Relaxed structures from a DFT study of interstitial N in HfZrO4 (P-1)

They can include metastable forms and reference structures, such as a clean host or a free molecule. Learned potentials proposed many of the starting structures, and made any amorphous part.

A periodic cell (Hf12NO48Zr12, atomic moments summing to 0.7 μB), relaxed in r2SCAN:
73
Lattice="-6.0065 5.1987 -5.2178 -6.0416 -5.2094 -5.2139 -3.3502 0.0228 10.493" pbc="T T T"
O -8.585 -0.91 -7.064
Zr -10.361 0.157 -6.804
N -9.391 2.155 -6.709
Hf -7.384 -2.365 -6.295
Hf -7.352 2.853 -6.324
O -8.831 1.315 -5.754
O -10.984 -1.269 -5.306
O -6.319 -3.904 -5.105
O -11.363 1.304 -5.068
O -6.242 1.296 -5.078
O -8.148 -1.691 -4.399
O -8.169 3.448 -4.446
Hf -9.861 -2.781 -4.105
Hf -9.882 2.412 -4.008
Zr -12.083 -0.208 -3.66
Zr -6.933 -0.201 -3.658
O -8.645 0.94 -3.313
O -10.489 -1.327 -2.689
O -5.35 -1.344 -2.69
O -5.372 3.845 -2.717
O -5.947 -3.863 -2.511
O -5.833 1.366 -2.455
O -10.987 1.383 -2.429
O -7.67 4.314 -1.79
O -7.656 -0.878 -1.747
O -12.787 -0.833 -1.727
O -2.39 -0.65 -1.717
Zr -9.384 0.234 -1.457
Zr -4.227 0.247 -1.48
Zr -14.527 0.266 -1.449
Hf -6.45 -2.383 -1.055
Hf -6.495 2.813 -1.05
O -8.185 -3.457 -0.758
O -3.094 1.818 -0.795
O -8.198 1.744 -0.73
O -10.043 -1.265 -0.063
O -4.901 -1.247 -0.059
O -10.527 1.298 0.17
O -5.39 1.299 0.157
O -12.351 -1.767 0.854
O -7.219 -1.722 0.853
O -7.24 3.489 0.852
Hf -8.949 -2.782 1.136
Hf -8.96 2.41 1.148
Zr -0.957 -0.211 1.499
Zr -11.184 -0.221 1.553
Zr -6.055 -0.184 1.569
O -12.997 0.756 1.717
O -7.787 -4.3 1.843
O -7.784 0.899 1.849
O -2.675 0.887 1.797
O -9.581 -1.314 2.558
O -4.47 -1.339 2.561
O -9.56 3.872 2.557
O -10.08 -3.785 2.767
O -10.103 1.383 2.785
O -4.949 1.383 2.77
O -6.759 -0.825 3.508
Zr -8.507 0.252 3.773
Zr -3.359 0.257 3.751
Hf -5.613 -2.354 4.217
Hf -5.588 2.84 4.173
O -7.312 1.786 4.449
O -7.351 -3.39 4.464
O -9.163 -1.244 5.189
O -4.029 -1.245 5.163
O -9.149 3.978 5.174
O -4.48 1.314 5.378
O -6.333 -1.742 6.144
Hf -8.08 -2.797 6.392
Hf -8.051 2.415 6.364
Zr -5.149 -0.162 6.801
O -6.906 0.885 7.053

A periodic cell (Hf12NO48Zr12, charge -1), relaxed in r2SCAN:
73
Lattice="-6.0065 5.1987 -5.2178 -6.0416 -5.2094 -5.2139 -3.3502 0.0228 10.493" pbc="T T T"
O -8.524 -0.865 -6.962
Zr -10.234 0.235 -6.701
Hf -7.343 -2.384 -6.259
Hf -7.339 2.826 -6.277
O -9.056 1.758 -5.981
O -10.892 -1.273 -5.282
O -6.255 -3.916 -5.069
O -11.36 1.274 -5.064
O -6.241 1.297 -5.085
O -8.104 -1.724 -4.355
O -8.088 3.477 -4.381
Hf -9.821 -2.803 -4.071
Hf -9.819 2.413 -4.084
Zr -6.897 -0.207 -3.673
Zr -12.036 -0.21 -3.65
O -8.637 0.893 -3.381
O -10.452 -1.331 -2.664
O -5.315 -1.334 -2.688
O -5.295 3.874 -2.684
O -5.823 -3.829 -2.459
O -5.811 1.377 -2.461
O -10.939 1.385 -2.443
O -2.508 -0.873 -1.758
O -7.616 4.342 -1.801
O -12.775 -0.903 -1.743
O -7.612 -0.843 -1.718
Zr -4.232 0.243 -1.461
Zr -14.488 0.233 -1.434
Zr -9.347 0.255 -1.448
Hf -6.431 2.866 -1.054
Hf -6.452 -2.38 -1.034
O -8.18 -3.449 -0.756
O -8.164 1.81 -0.786
O -3.028 1.751 -0.75
O -4.878 -1.257 -0.079
O -10.012 -1.261 -0.045
O -10.528 1.32 0.142
O -5.36 1.311 0.159
O -7.248 3.64 0.74
O -7.123 -1.865 0.882
O -12.344 -1.68 0.893
Hf -8.927 2.44 1.105
Hf -8.911 -2.808 1.17
O -8.235 0.337 1.439
Zr -0.877 -0.205 1.538
Zr -11.117 -0.186 1.598
Zr -6.077 -0.177 1.578
O -2.593 0.901 1.821
O -7.763 -4.314 1.884
O -12.868 0.914 1.877
N -7.44 1.391 2.146
O -4.451 -1.317 2.538
O -9.632 -1.42 2.605
O -9.563 3.87 2.559
O -10.073 -3.866 2.831
O -10.105 1.392 2.795
O -4.854 1.39 2.808
O -6.79 -0.878 3.453
Zr -3.325 0.246 3.749
Zr -8.459 0.31 3.701
Hf -5.581 -2.357 4.179
Hf -5.545 2.835 4.224
O -7.291 -3.444 4.488
O -7.202 1.712 4.629
O -9.132 -1.248 5.208
O -4.018 -1.236 5.15
O -9.109 3.951 5.183
O -4.442 1.309 5.426
O -6.329 -1.69 6.081
Hf -8.04 -2.769 6.386
Hf -8.008 2.409 6.403
Zr -5.125 -0.185 6.82
O -6.831 0.931 7.15

A periodic cell (Hf12NO48Zr12, charge -2, atomic moments summing to 0.8 μB), relaxed in r2SCAN:
73
Lattice="-6.0065 5.1987 -5.2178 -6.0416 -5.2094 -5.2139 -3.3502 0.0228 10.493" pbc="T T T"
O -8.597 -0.905 -7.115
Zr -10.288 0.246 -6.718
Hf -7.394 -2.345 -6.333
Hf -7.359 2.809 -6.273
O -9.055 1.715 -5.973
O -10.966 -1.242 -5.328
O -6.293 -3.904 -5.087
O -11.378 1.297 -5.05
O -6.249 1.287 -5.104
O -8.222 -1.55 -4.657
O -8.103 3.478 -4.383
Hf -9.775 -2.735 -4.08
Hf -9.83 2.39 -4.073
Zr -12.074 -0.179 -3.659
Zr -6.936 -0.288 -3.541
O -8.585 0.931 -3.333
O -5.255 -1.35 -2.703
O -10.596 -1.319 -2.709
O -5.325 3.915 -2.735
O -5.844 -3.818 -2.464
O -5.754 1.479 -2.508
O -10.932 1.359 -2.44
N -8.097 -1.6 -2.294
O -2.538 -0.873 -1.768
O -7.632 4.343 -1.786
O -12.834 -0.87 -1.726
Zr -9.179 0.124 -1.486
Zr -4.302 0.243 -1.459
Zr -14.526 0.247 -1.433
O -7.035 -0.225 -1.237
Hf -6.563 -2.32 -1.045
Hf -6.481 2.842 -1.048
O -3.029 1.72 -0.774
O -8.273 1.898 -0.77
O -8.147 -3.622 -0.609
O -10.03 -1.29 -0.064
O -4.862 -1.271 -0.031
O -10.52 1.306 0.191
O -5.33 1.36 0.197
O -12.377 -1.697 0.829
O -7.243 -1.77 0.903
O -7.234 3.514 0.853
Hf -8.95 2.418 1.126
Hf -8.972 -2.834 1.16
Zr -11.173 -0.191 1.541
Zr -6.045 -0.198 1.519
Zr -0.909 -0.194 1.536
O -7.777 0.898 1.826
O -2.618 0.928 1.84
O -7.785 -4.293 1.922
O -12.891 0.93 1.858
O -4.452 -1.336 2.54
O -9.59 -1.324 2.551
O -9.587 3.869 2.559
O -10.102 -3.831 2.782
O -10.077 1.372 2.797
O -4.923 1.378 2.793
O -6.75 -0.855 3.468
Zr -8.491 0.241 3.78
Zr -3.364 0.244 3.76
Hf -5.562 -2.391 4.173
Hf -5.582 2.854 4.165
O -7.303 -3.444 4.477
O -7.283 1.752 4.461
O -9.142 -1.273 5.174
O -4.038 -1.235 5.161
O -9.144 3.958 5.172
O -4.511 1.308 5.395
O -6.34 -1.711 6.073
Hf -8.061 -2.777 6.369
Hf -8.056 2.423 6.36
Zr -5.177 -0.199 6.809
O -6.867 0.922 7.087

A periodic cell (Hf12NO48Zr12, charge -3), relaxed in r2SCAN:
73
Lattice="-6.0065 5.1987 -5.2178 -6.0416 -5.2094 -5.2139 -3.3502 0.0228 10.493" pbc="T T T"
O -8.591 -0.905 -6.986
Zr -10.32 0.223 -6.681
Hf -7.396 -2.392 -6.3
Hf -7.399 2.834 -6.318
O -9.113 1.738 -5.983
O -10.983 -1.265 -5.326
O -6.317 -3.89 -5.058
O -11.474 1.34 -5.088
O -6.308 1.293 -5.108
O -8.15 -1.741 -4.381
O -8.149 3.458 -4.394
Hf -9.918 -2.783 -4.07
Hf -4.716 -2.826 -4.051
Hf -9.889 2.393 -4.095
Zr -6.97 -0.19 -3.711
Zr -12.454 -0.072 -3.737
O -8.689 0.885 -3.451
O -10.491 -1.352 -2.666
O -5.367 -1.318 -2.711
O -5.34 3.871 -2.738
O -5.878 -3.834 -2.466
O -10.939 1.362 -2.456
O -5.855 1.386 -2.505
O -12.911 -0.852 -1.849
O -2.56 -0.872 -1.785
O -7.615 -0.723 -1.789
O -7.625 4.329 -1.768
Zr -9.446 0.207 -1.501
Zr -4.25 0.253 -1.52
O -8.321 -3.162 -1.065
Hf -6.518 -2.307 -1.113
Hf -6.493 2.801 -1.061
O -8.245 1.769 -0.812
O -3.073 1.757 -0.784
O -10.083 -1.234 -0.068
O -4.899 -1.245 -0.103
O -5.39 1.275 0.102
O -10.545 1.263 0.171
O -8.282 -4.9 0.59
O -7.261 -1.662 0.731
O -12.466 -1.632 0.795
O -7.148 3.265 0.883
Hf -8.9 -2.929 1.037
Hf -8.977 2.398 1.108
Zr -6.054 -0.208 1.532
Zr -0.982 -0.211 1.543
Zr -11.188 -0.234 1.57
O -7.851 0.825 1.804
O -2.699 0.866 1.798
O -12.877 0.943 1.986
O -7.501 -3.662 2.392
O -9.657 -1.384 2.542
O -4.518 -1.344 2.512
O -9.606 3.838 2.533
O -5.021 1.371 2.692
O -10.102 -3.889 2.812
O -10.122 1.363 2.784
O -6.833 -0.89 3.446
Zr -8.53 0.236 3.732
Zr -8.529 -4.888 3.813
Zr -3.356 0.268 3.864
Hf -5.699 -2.423 4.145
Hf -5.561 2.804 4.151
O -7.376 1.791 4.418
O -7.242 -3.621 4.771
O -4.119 -1.38 5.099
O -9.183 -1.255 5.154
O -9.211 3.969 5.165
N -4.612 1.323 5.326
O -6.424 -1.657 6.056
Hf -8.077 2.434 6.336
Zr -5.121 -0.161 6.701
O -6.9 0.947 7.063

A periodic cell (Hf24NO96Zr24, charge -3), relaxed in r2SCAN:
145
Lattice="4.2063 -10.4216 -5.2528 -4.2767 -10.3946 5.2606 -6.9153 -0.0147 -10.4522" pbc="T T T"
Zr -3.631 -10.663 -14.172
O -2.504 -9.076 -12.99
O -4.277 -11.334 -12.257
O -4.24 -5.945 -12.273
Zr -0.957 -10.212 -11.983
O -4.957 -8.379 -11.566
Hf -3.148 -7.551 -11.623
Hf -3.147 -12.843 -11.542
O -4.886 -13.903 -11.274
O -6.742 -16.922 -10.572
O -6.749 -11.809 -10.56
O -1.603 -11.688 -10.608
O -6.712 -6.442 -10.561
O -6.7 -1.292 -10.567
O -2.095 -9.089 -10.378
O -4.862 -10.116 -9.909
O -3.896 -6.883 -9.767
O -3.925 -17.377 -9.653
O -3.792 -12.376 -9.585
Hf -5.651 -18.451 -9.373
Hf -5.622 -13.223 -9.358
Hf -5.515 -8.164 -9.435
Hf -0.507 -8.053 -9.377
Hf -5.598 -2.828 -9.367
Zr -7.791 -10.606 -8.973
Zr -3.056 -10.491 -9.019
Zr -2.707 -5.45 -8.973
Zr -2.741 -15.857 -8.938
Zr -7.874 -15.828 -8.943
Zr -7.811 -5.468 -8.93
O -4.496 -14.814 -8.674
O 0.707 -9.544 -8.685
O -4.43 -4.339 -8.657
O -4.11 -8.891 -8.068
O -6.281 -16.978 -7.97
O -1.14 -6.569 -7.997
O -6.205 -1.376 -7.967
O -6.241 -11.777 -7.927
O -1.134 -11.779 -7.937
O -6.266 -6.605 -7.942
O -1.671 -14.268 -7.729
O -6.763 -14.244 -7.724
O -6.717 -9.117 -7.667
O -1.55 -9.061 -7.733
O -6.732 -3.876 -7.711
O -3.514 -11.291 -7.1
O -3.468 -16.504 -7.009
O -8.57 -11.283 -6.982
O 1.695 -11.305 -7.039
O -8.562 -6.103 -6.998
O -3.445 -6.128 -7.039
Zr -0.062 -10.215 -6.773
Zr -5.189 -15.382 -6.738
Zr -5.16 -10.111 -6.659
Zr -5.154 -5.016 -6.74
Hf -2.283 -12.76 -6.355
Hf -2.305 -18.006 -6.282
Hf -7.4 -12.775 -6.31
Hf -2.332 -7.673 -6.336
Hf -7.369 -7.601 -6.308
O -4.017 -19.098 -6.012
O -3.999 -13.863 -6.038
O -9.136 -13.846 -6.015
O -9.094 -8.677 -6.008
O 1.16 -8.693 -6.04
O -3.971 -3.478 -6.032
O -3.864 -8.856 -5.694
O -0.734 -6.537 -5.374
O -5.816 -16.868 -5.342
O -0.743 -16.887 -5.328
O -5.845 -11.676 -5.294
O -0.71 -11.7 -5.333
O -5.804 -6.515 -5.318
O -6.315 -14.318 -5.094
O -1.2 -14.325 -5.114
O -1.158 -9.159 -5.117
O -6.26 -3.971 -5.103
O -1.162 -3.951 -5.113
O -6.296 -9.111 -5.043
O -3.058 -12.092 -4.453
O -3.058 -17.357 -4.399
O 2.106 -12.174 -4.432
O -8.153 -12.15 -4.385
O 2.131 -6.966 -4.421
O -3.049 -6.909 -4.415
O -3.01 -1.746 -4.412
Hf -4.744 -13.209 -4.127
Hf 0.379 -13.232 -4.134
Hf 0.404 -8.061 -4.128
Hf -4.763 -2.775 -4.11
Hf -4.719 -8.042 -4.029
Zr -1.856 -15.834 -3.7
Zr -6.967 -10.641 -3.662
Zr -1.804 -10.624 -3.67
Zr -1.837 -5.447 -3.691
O 1.565 -9.59 -3.457
O -3.584 -14.727 -3.418
O 1.557 -14.742 -3.434
O -8.685 -9.532 -3.395
O -3.56 -4.296 -3.412
O -3.519 -9.499 -3.275
O -0.282 -16.974 -2.723
O -5.382 -11.768 -2.692
O -0.258 -11.78 -2.713
O -0.216 -6.554 -2.742
O -5.377 -6.549 -2.673
O -0.773 -19.467 -2.479
O -5.892 -14.256 -2.467
O -0.761 -14.274 -2.495
O -0.739 -9.05 -2.534
O -0.714 -3.846 -2.49
O -5.871 -9.056 -2.43
O -2.587 -16.496 -1.779
O -7.69 -11.283 -1.753
O -2.575 -11.321 -1.78
O -2.55 -6.072 -1.789
Zr -4.333 -15.414 -1.491
Zr 0.84 -15.398 -1.524
Zr -4.271 -10.181 -1.451
Zr -4.254 -4.973 -1.5
Zr 0.871 -4.984 -1.521
Zr 0.926 -10.156 -1.375
Hf -1.413 -18.016 -1.071
Hf -1.392 -12.806 -1.074
Hf -1.343 -2.392 -1.076
Hf -6.536 -12.806 -1.044
Hf -1.301 -7.657 -1.041
O -3.122 -13.898 -0.789
O -3.112 -8.645 -0.764
O -3.071 -3.456 -0.782
O -4.966 -11.696 -0.072
O -0.301 -19.541 0.119
O -0.29 -14.36 0.11
N -0.34 -9.115 0.111
O -0.257 -3.908 0.125
O -5.414 -9.125 0.169
O -2.16 -12.133 0.81
O -2.15 -6.9 0.827
Hf -3.852 -13.216 1.105
Hf -3.824 -8.014 1.122
Zr -6.076 -10.629 1.565
O -2.7 -14.733 1.789
O -2.677 -9.527 1.827
O -4.484 -11.759 2.533
Zr -3.372 -10.183 3.728

A periodic cell (Hf24NO96Zr24, charge -1), relaxed in r2SCAN:
145
Lattice="4.2063 -10.4216 -5.2528 -4.2767 -10.3946 5.2606 -6.9153 -0.0147 -10.4522" pbc="T T T"
Zr -3.562 -10.641 -14.168
O -2.558 -9.051 -12.965
O -4.318 -6.094 -12.257
O -4.331 -11.298 -12.248
Zr -0.909 -10.197 -12.075
Hf -3.139 -7.612 -11.552
Hf -3.156 -12.823 -11.546
O -4.886 -13.891 -11.262
O -4.874 -8.675 -11.267
O -6.762 -16.893 -10.572
O -6.724 -11.7 -10.559
O -1.584 -11.693 -10.588
O -6.706 -6.498 -10.567
O -6.668 -1.294 -10.55
O -2.067 -9.13 -10.354
O -3.981 -17.234 -9.769
O -3.911 -12.16 -9.65
O -3.893 -6.963 -9.646
Hf -5.668 -18.416 -9.421
Hf -5.629 -13.236 -9.359
Hf -0.479 -8.058 -9.365
Hf -5.614 -8.038 -9.367
Hf -5.578 -2.849 -9.357
Zr -2.736 -15.851 -8.951
Zr -2.707 -10.641 -8.961
Zr -7.87 -15.843 -8.919
Zr -7.844 -10.639 -8.914
Zr -2.689 -5.453 -8.944
Zr -7.829 -5.432 -8.935
O -4.446 -9.549 -8.661
O -4.444 -4.393 -8.671
O -4.449 -14.723 -8.635
O 0.71 -9.539 -8.617
O -6.294 -16.969 -7.953
O -1.127 -11.773 -7.968
O -6.245 -6.579 -7.952
O -1.113 -6.571 -7.954
O -6.261 -11.777 -7.948
O -6.286 -1.459 -7.913
O -6.768 -14.269 -7.71
O -1.634 -14.261 -7.731
O -6.749 -9.062 -7.718
O -1.621 -9.069 -7.725
O -6.736 -3.898 -7.706
O -8.558 -6.064 -7.052
O -3.471 -16.542 -7.041
O -8.547 -11.268 -6.96
O -3.437 -11.292 -7.027
O 1.704 -11.301 -7.03
O -3.413 -6.095 -7.015
Zr -5.181 -15.408 -6.739
Zr -5.168 -10.189 -6.736
Zr -0.03 -10.2 -6.744
Zr -5.142 -4.992 -6.737
Hf -2.301 -18.037 -6.292
Hf -7.396 -12.818 -6.287
Hf -2.274 -12.805 -6.318
Hf -7.38 -7.562 -6.324
Hf -2.247 -7.603 -6.309
O -9.137 -8.574 -6.091
O -9.134 -13.872 -6.028
O -3.982 -13.889 -6.024
O -3.97 -8.679 -6.022
O 1.149 -8.666 -6.045
O -3.954 -3.456 -6.047
O -3.942 -19.157 -5.86
O -0.722 -16.906 -5.351
O -5.841 -16.906 -5.322
O -5.829 -11.675 -5.328
O -0.699 -11.701 -5.345
O -5.797 -6.484 -5.333
O -0.683 -6.488 -5.342
O -6.292 -14.36 -5.103
O -1.172 -14.341 -5.117
O -6.315 -9.106 -5.099
O -1.157 -9.14 -5.111
O -6.268 -3.925 -5.097
O -1.145 -3.926 -5.121
O -3.044 -17.334 -4.399
O -8.059 -12.319 -4.358
O -3.021 -12.154 -4.417
O 2.124 -12.146 -4.432
O -3.001 -6.952 -4.409
O 2.124 -6.948 -4.437
O -2.981 -1.736 -4.423
Hf 0.404 -13.221 -4.152
Hf -4.751 -13.218 -4.122
Hf -4.722 -8.028 -4.117
Hf 0.416 -8.031 -4.141
Hf -4.705 -2.801 -4.139
N -9.053 -10.02 -3.751
Zr -1.846 -15.832 -3.707
Zr -7.012 -10.607 -3.711
Zr -1.819 -10.643 -3.706
Zr -1.81 -5.428 -3.71
O 1.558 -14.737 -3.455
O -3.573 -14.723 -3.411
O -3.533 -9.539 -3.427
O 1.585 -9.546 -3.448
O -3.541 -4.327 -3.432
O -8.36 -8.906 -3.038
O -0.263 -16.969 -2.737
O -5.365 -11.776 -2.705
O -0.232 -11.77 -2.729
O -5.359 -6.551 -2.723
O -0.228 -6.564 -2.733
O -0.756 -19.461 -2.495
O -5.886 -14.259 -2.475
O -0.742 -14.254 -2.494
O -0.723 -9.056 -2.496
O -5.789 -9.047 -2.458
O -0.715 -3.845 -2.5
O -2.566 -16.472 -1.781
O -2.534 -11.288 -1.784
O -7.658 -11.248 -1.773
O -2.53 -6.077 -1.788
Zr -4.297 -15.383 -1.497
Zr 0.841 -15.387 -1.529
Zr -4.271 -10.192 -1.5
Zr 0.866 -10.191 -1.524
Zr -4.264 -4.98 -1.506
Zr 0.869 -4.986 -1.528
Hf -1.406 -18.001 -1.089
Hf -6.505 -12.778 -1.072
Hf -1.371 -12.799 -1.074
Hf -1.361 -7.596 -1.083
Hf -1.333 -2.383 -1.07
O -3.097 -13.864 -0.784
O -3.073 -8.671 -0.79
O -3.057 -3.46 -0.798
O -4.933 -11.685 -0.082
O -0.355 -19.515 0.09
O -0.288 -14.329 0.125
O -0.273 -9.131 0.121
O -0.246 -3.922 0.115
O -5.385 -9.131 0.156
O -2.122 -12.149 0.837
O -2.111 -6.944 0.813
Hf -3.851 -13.213 1.116
Hf -3.827 -8.018 1.113
Zr -6.061 -10.619 1.564
O -2.689 -14.733 1.813
O -2.665 -9.543 1.815
O -4.472 -11.75 2.541
Zr -3.364 -10.159 3.765

A periodic cell (Hf24NO96Zr24, charge +1), relaxed in r2SCAN:
145
Lattice="4.2063 -10.4216 -5.2528 -4.2767 -10.3946 5.2606 -6.9153 -0.0147 -10.4522" pbc="T T T"
Zr -3.608 -10.668 -14.196
O -2.511 -9.07 -12.981
O -4.341 -11.386 -12.288
O -4.303 -6.104 -12.275
Zr -0.896 -10.176 -12.011
Hf -3.013 -12.751 -11.58
Hf -3.14 -7.616 -11.56
O -4.662 -14.076 -11.291
O -4.854 -8.703 -11.266
N -4.438 -15.433 -10.834
O -6.813 -16.965 -10.573
O -6.698 -11.721 -10.572
O -1.543 -11.671 -10.587
O -6.702 -6.489 -10.572
O -6.684 -1.309 -10.573
O -2.052 -9.143 -10.362
O -3.926 -12.145 -9.728
O -3.903 -6.96 -9.661
Hf -5.655 -18.448 -9.368
Hf -5.615 -8.031 -9.367
Hf -0.487 -8.037 -9.393
Hf -5.575 -2.825 -9.382
Hf -5.657 -13.183 -9.306
Zr -2.817 -15.813 -9.012
Zr -2.718 -10.644 -8.953
Zr -7.809 -5.374 -8.963
Zr -7.869 -15.859 -8.929
Zr -7.858 -10.633 -8.927
Zr -2.692 -5.446 -8.95
O -4.443 -9.545 -8.66
O 0.686 -9.544 -8.69
O -4.429 -4.359 -8.675
O -4.433 -14.605 -8.558
O -6.266 -16.966 -7.973
O -1.133 -11.777 -7.979
O -6.321 -6.584 -7.951
O -1.109 -6.581 -7.97
O -6.197 -1.348 -7.959
O -6.263 -11.773 -7.939
O -6.786 -14.258 -7.712
O -1.633 -14.267 -7.747
O -6.734 -9.087 -7.709
O -1.627 -9.07 -7.74
O -6.702 -3.834 -7.738
O 1.692 -11.296 -7.056
O -3.47 -16.476 -7.05
O -8.56 -11.271 -6.991
O -3.44 -11.321 -7.047
O -3.42 -6.1 -7.033
Zr -0.05 -10.214 -6.77
O -8.443 -5.871 -6.822
Zr -5.186 -15.381 -6.718
Zr -5.135 -10.201 -6.735
Zr -5.126 -4.988 -6.74
Hf -2.291 -17.982 -6.353
Hf -7.402 -12.801 -6.288
Hf -2.264 -12.824 -6.321
Hf -7.324 -7.686 -6.258
Hf -2.244 -7.607 -6.318
O -9.132 -8.602 -6.076
O -4.006 -19.059 -6.05
O -9.122 -13.874 -6.014
O -3.979 -13.887 -5.991
O -3.969 -8.674 -6.028
O 1.138 -8.704 -6.039
O -3.929 -3.47 -6.042
O -0.718 -16.902 -5.359
O -0.698 -11.706 -5.355
O -5.815 -6.477 -5.353
O -5.859 -16.896 -5.328
O -5.826 -11.687 -5.325
O -0.676 -6.499 -5.348
O -6.314 -14.333 -5.093
O -1.179 -14.347 -5.123
O -6.284 -9.134 -5.108
O -1.173 -9.146 -5.117
O -6.216 -3.878 -5.109
O -1.13 -3.935 -5.119
O 2.112 -12.167 -4.452
O -3.053 -17.35 -4.44
O -8.136 -12.163 -4.389
O -3.02 -12.146 -4.416
O 2.108 -6.967 -4.432
O -2.999 -6.943 -4.42
O -2.964 -1.744 -4.427
O -8.072 -7.09 -4.334
Hf 0.389 -13.234 -4.156
Hf -4.737 -13.224 -4.121
Hf -4.716 -7.997 -4.119
Hf 0.398 -8.039 -4.138
Hf -4.673 -2.824 -4.116
Zr -1.878 -15.842 -3.737
Zr -6.948 -10.636 -3.682
Zr -1.829 -10.635 -3.711
Zr -1.796 -5.434 -3.706
O 1.538 -14.76 -3.41
O -3.58 -14.746 -3.417
O -8.707 -9.575 -3.442
O 1.587 -9.553 -3.439
O -3.552 -9.52 -3.417
O -3.513 -4.329 -3.421
O -0.27 -16.979 -2.742
O -5.362 -11.758 -2.708
O -0.24 -11.77 -2.737
O -0.22 -6.568 -2.73
O -5.372 -6.537 -2.741
O -0.765 -19.463 -2.509
O -5.874 -14.256 -2.474
O -0.797 -14.247 -2.505
O -0.718 -9.055 -2.487
O -5.863 -9.04 -2.491
O -0.696 -3.849 -2.505
O -2.559 -16.495 -1.792
O -7.66 -11.267 -1.767
O -2.544 -11.267 -1.78
O -2.523 -6.083 -1.776
Zr 0.659 -15.473 -1.551
Zr -4.292 -15.392 -1.495
Zr -4.28 -10.168 -1.503
Zr 0.869 -10.198 -1.529
Zr -4.272 -4.985 -1.521
Zr 0.885 -4.989 -1.541
Hf -1.442 -18.044 -1.079
Hf -6.492 -12.79 -1.063
Hf -1.392 -12.777 -1.091
Hf -1.351 -7.59 -1.074
Hf -1.353 -2.384 -1.102
O -3.089 -13.874 -0.79
O -3.069 -8.653 -0.78
O -3.06 -3.472 -0.792
O -4.921 -11.677 -0.094
O -0.304 -19.566 0.105
O -0.22 -14.328 0.101
O -5.404 -9.117 0.123
O -0.262 -9.133 0.123
O -0.25 -3.925 0.104
O -2.108 -12.154 0.823
O -2.088 -6.933 0.892
Hf -3.845 -13.215 1.106
Hf -3.832 -8.016 1.094
Zr -6.063 -10.616 1.536
O -2.67 -14.732 1.805
O -2.672 -9.543 1.797
O -4.476 -11.75 2.52
Zr -3.391 -10.18 3.725
